Relaxed surfaces of NdNiO3 (Pnma)

Miller indices refer to the conventional cell with roughly a = 5.4 Å, b = 7.6 Å, c = 5.4 Å. A slab's termination, or an adsorbate's site, needn't be the most stable one. Unless it was free, the lattice is the bulk crystal's, which may come from another functional.

A (121) slab (16 Nd, 16 Ni and 48 O atoms, net moment 16 μB), relaxed in r2SCAN:
80
Lattice="7.6149 0 0 -0.0013 10.7633 0 0 0 25.9459" pbc="T T F"
O 3.753 1.693 7.926
O 7.555 3.679 7.943
O 3.9 7.049 7.988
O 7.58 9.029 7.997
O 1.949 5.27 8.562
Nd 1.914 2.749 8.858
Nd 5.681 2.713 8.898
Ni 3.841 0.158 8.956
O 5.751 0.312 9.01
Ni 0.098 5.202 8.971
Ni 3.784 5.525 8.994
Nd 5.828 7.929 9.042
Nd 2.031 8.066 8.976
O 1.951 10.466 8.963
Ni 0.04 10.573 8.969
O 5.748 5.409 9.201
O 0.275 1.472 9.999
O 3.675 3.87 9.974
O 0.254 6.844 9.975
O 4.063 9.257 9.962
O 3.585 1.158 10.592
O 0.201 4.221 10.609
O 3.557 6.539 10.584
O 7.402 9.599 10.596
O 5.722 2.625 11.26
Nd 5.611 0.097 11.508
Nd 1.74 0.064 11.558
Ni 0.006 2.66 11.626
Ni 3.825 2.707 11.624
O 5.729 7.692 11.565
Ni 0.015 8.029 11.615
Ni 3.827 8.087 11.61
O 1.916 8.424 11.618
Nd 5.865 5.305 11.663
Nd 2.007 5.258 11.763
O 1.917 2.739 11.962
O 7.408 1.113 12.718
O 4.037 4.251 12.722
O 0.227 6.491 12.73
O 4.099 9.587 12.759
O 4.016 1.557 13.228
O 7.324 3.846 13.187
O 3.581 6.942 13.216
O 7.386 9.183 13.224
O 1.892 10.694 13.983
Nd 1.801 8.175 14.183
Ni 3.803 0.011 14.32
O 1.892 5.009 14.328
Ni 7.596 5.347 14.335
Ni 3.793 5.404 14.331
Nd 5.558 8.128 14.283
Ni 7.598 10.726 14.322
Nd 2.069 2.606 14.388
Nd 5.813 2.573 14.438
O 5.694 5.742 14.381
O 5.703 0.045 14.685
O 3.607 9.212 15.337
O 0.225 1.512 15.354
O 4.021 3.835 15.35
O 0.251 6.895 15.362
O 3.534 1.198 15.947
O 7.36 4.176 15.984
O 3.554 6.59 15.971
O 0.133 9.563 15.972
O 5.675 8.024 16.745
O 5.673 2.358 16.935
Nd 5.595 5.505 16.904
Ni 7.583 2.512 16.99
Ni 3.769 2.86 16.977
O 1.857 2.968 16.983
Nd 1.777 5.368 16.97
Ni 0.024 7.908 16.952
Ni 3.71 8.232 16.975
Nd 5.742 10.72 17.047
Nd 1.894 10.685 17.088
O 1.859 8.164 17.384
O 3.843 4.405 17.949
O 0.057 0.978 18.02
O 7.523 6.384 17.958
O 3.868 9.754 18.003

A (100) slab (8 Nd, 8 Ni and 24 O atoms, net moment 8 μB), relaxed in r2SCAN:
40
Lattice="5.3841 0 0 0 7.6066 0 0 0 25.9381" pbc="T T F"
O 1.038 3.924 7.95
O 1.038 7.486 7.95
Nd 0.17 1.902 8.81
Ni 2.569 3.874 8.948
O 3.061 5.705 8.85
Ni 2.569 7.536 8.948
O 2.476 1.902 8.958
Nd 0.07 5.705 9.114
O 4.188 0.241 9.975
O 4.188 3.563 9.975
O 1.546 4.106 10.562
O 1.546 7.304 10.562
Nd 2.804 1.902 11.351
O 0.382 1.902 11.513
Ni 5.38 3.82 11.598
O 5.009 5.705 11.592
Ni 5.38 7.59 11.598
Nd 2.678 5.705 11.903
O 3.876 0.282 12.735
O 3.876 3.521 12.735
O 1.184 4.085 13.203
O 1.184 7.325 13.203
Nd 5.371 1.902 14.036
Ni 2.688 0.017 14.34
O 2.317 1.902 14.347
Ni 2.688 3.786 14.34
O 3.074 5.705 14.425
Nd 0.112 5.705 14.587
O 4.238 0.303 15.376
O 4.238 3.501 15.376
O 1.496 4.044 15.963
O 1.496 7.366 15.963
Nd 2.762 1.902 16.824
Ni 5.261 0.071 16.991
Ni 5.261 3.732 16.991
O 5.168 5.705 16.98
O 0.368 1.902 17.088
Nd 2.862 5.705 17.128
O 3.73 0.121 17.988
O 3.73 3.682 17.988

A (001) slab (8 Nd, 8 Ni and 24 O atoms, net moment 8 μB), relaxed in r2SCAN:
40
Lattice="5.385 0 0 0 7.6066 0 0 0 25.9446" pbc="T T F"
O 3.714 3.904 7.971
O 3.714 7.506 7.971
O 0.035 1.902 8.598
Nd 2.638 5.705 8.889
Ni 5.255 0.032 8.973
Nd 2.942 1.902 8.954
Ni 5.255 3.772 8.973
O 0.132 5.705 9.15
O 1.48 0.239 10.033
O 1.48 3.564 10.033
O 4.221 0.298 10.572
O 4.221 3.505 10.572
O 2.822 5.705 11.204
Nd 0.262 1.902 11.576
Ni 2.697 3.819 11.628
Nd 5.254 5.705 11.601
Ni 2.697 7.591 11.628
O 2.629 1.902 12.007
O 1.201 4.126 12.765
O 1.201 7.284 12.765
O 3.894 4.126 13.18
O 3.894 7.284 13.18
O 5.321 1.902 13.937
Ni 0.004 3.819 14.316
Nd 2.561 5.705 14.344
Ni 0.004 7.591 14.316
Nd 2.955 1.902 14.369
O 0.129 5.705 14.741
O 1.528 0.298 15.372
O 1.528 3.505 15.372
O 4.172 0.239 15.912
O 4.172 3.564 15.912
O 2.825 5.705 16.795
Ni 2.563 0.032 16.971
Nd 0.249 1.902 16.991
Ni 2.563 3.772 16.971
Nd 5.331 5.705 17.056
O 2.727 1.902 17.346
O 1.021 3.904 17.973
O 1.021 7.506 17.973

A (010) slab (8 Nd, 8 Ni and 24 O atoms, net moment 8.2 μB), relaxed in r2SCAN with the first 14 atoms held:
40
Lattice="5.3841 0 0 0 5.385 0 0 0 29.1262" pbc="T T F"
O 1.174 1.522 13.17
O 1.518 4.215 13.17
Ni 0 0 13.465
Ni 2.692 2.693 13.465
O 3.866 1.17 13.76
O 4.21 3.863 13.76
O 0.384 0.046 15.367
Nd 5.341 2.484 15.367
O 2.308 2.739 15.367
Nd 2.736 5.177 15.367
O 3.866 1.17 16.974
O 4.21 3.863 16.974
Ni 0 0 17.268
Ni 2.692 2.693 17.268
O 0.28 0.08 7.529
O 2.412 2.773 7.529
Nd 0.094 2.46 7.938
Nd 2.598 5.152 7.938
O 3.81 1.111 9.349
O 4.267 3.804 9.349
Ni 2.71 2.684 9.607
Ni 5.366 5.376 9.607
O 1.113 1.58 9.841
O 1.579 4.273 9.841
Nd 2.663 0.222 11.611
O 3.06 2.64 11.569
Nd 0.029 2.915 11.611
O 5.016 5.333 11.569
O 1.113 1.582 17.489
O 1.579 4.275 17.489
O 2.987 2.665 19.082
O 5.089 5.357 19.082
Nd 2.701 0.085 19.34
Nd 5.375 2.777 19.34
O 1.37 1.391 20.782
O 1.322 4.084 20.782
Ni 5.373 0.064 21.025
O 4.139 1.512 21.028
Ni 2.703 2.757 21.025
O 3.938 4.204 21.028
